Relaxed surfaces of Bi4SeS5 (C2/m)

Miller indices refer to the conventional cell with roughly a = 17.9 Å, b = 4.1 Å, c = 8.4 Å, beta = 102.5°. A slab's termination, or an adsorbate's site, needn't be the most stable one. Unless it was free, the lattice is the bulk crystal's, which may come from another functional.

A (001) slab (8 Bi, 10 S and 2 Se atoms), relaxed in RPBE with the first 13 atoms held:
20
Lattice="8.3042 0 0 2.076 9.2012 0 0 0 22.8562" pbc="T T F"
S 8.302 0.814 6.097
S 2.048 3.78 7.522
S 6.256 3.785 7.519
Bi 1.802 1.258 7.867
Bi 6.5 1.261 7.867
S 4.152 7.216 9.015
S 8.304 7.216 9.015
Bi 4.152 4.533 9.433
Bi 8.304 4.533 9.433
Se 4.152 1.423 10.178
Se 8.304 1.423 10.178
Bi 2.076 7.513 10.923
Bi 6.228 7.513 10.923
S 2.073 4.844 11.359
S 6.249 4.851 11.357
Bi 2.356 1.583 12.489
Bi 5.955 1.584 12.492
S 4.177 8.264 12.833
S 8.278 8.266 12.836
S 4.155 2.023 14.266

A (001) slab with H added as an adsorbate (8 Bi, 1 H, 10 S and 2 Se atoms, net moment 0.6 μB), relaxed in RPBE with the first 13 atoms held:
21
Lattice="8.3042 0 0 2.076 9.2012 0 0 0 22.8562" pbc="T T F"
S 8.302 0.814 6.097
S 2.048 3.78 7.522
S 6.256 3.785 7.519
Bi 1.802 1.258 7.867
Bi 6.5 1.261 7.867
S 4.152 7.216 9.015
S 8.304 7.216 9.015
Bi 4.152 4.533 9.433
Bi 8.304 4.533 9.433
Se 4.152 1.423 10.178
Se 8.304 1.423 10.178
Bi 2.076 7.513 10.923
Bi 6.228 7.513 10.923
S 2.084 4.857 11.376
S 6.237 4.859 11.374
Bi 2.184 1.605 12.364
Bi 6.141 1.606 12.369
S 4.162 8.318 12.852
S 8.295 8.32 12.855
S 4.165 2.121 14.322
H 4.159 0.814 14.684

A (001) slab with H added as an adsorbate (8 Bi, 1 H, 10 S and 2 Se atoms, net moment 0.5 μB), relaxed in RPBE with the first 13 atoms held:
21
Lattice="8.3042 0 0 2.076 9.2012 0 0 0 22.8562" pbc="T T F"
S 8.302 0.814 6.097
S 2.048 3.78 7.522
S 6.256 3.785 7.519
Bi 1.802 1.258 7.867
Bi 6.5 1.261 7.867
S 4.152 7.216 9.015
S 8.304 7.216 9.015
Bi 4.152 4.533 9.433
Bi 8.304 4.533 9.433
Se 4.152 1.423 10.178
Se 8.304 1.423 10.178
Bi 2.076 7.513 10.923
Bi 6.228 7.513 10.923
S 2.059 4.899 11.342
S 6.262 4.853 11.344
Bi 5.696 1.627 12.439
S 8.359 8.287 12.774
S 4.086 7.688 12.927
Bi 1.75 0.96 13.672
S 4.105 1.52 14.477
H 1.311 0.465 15.378
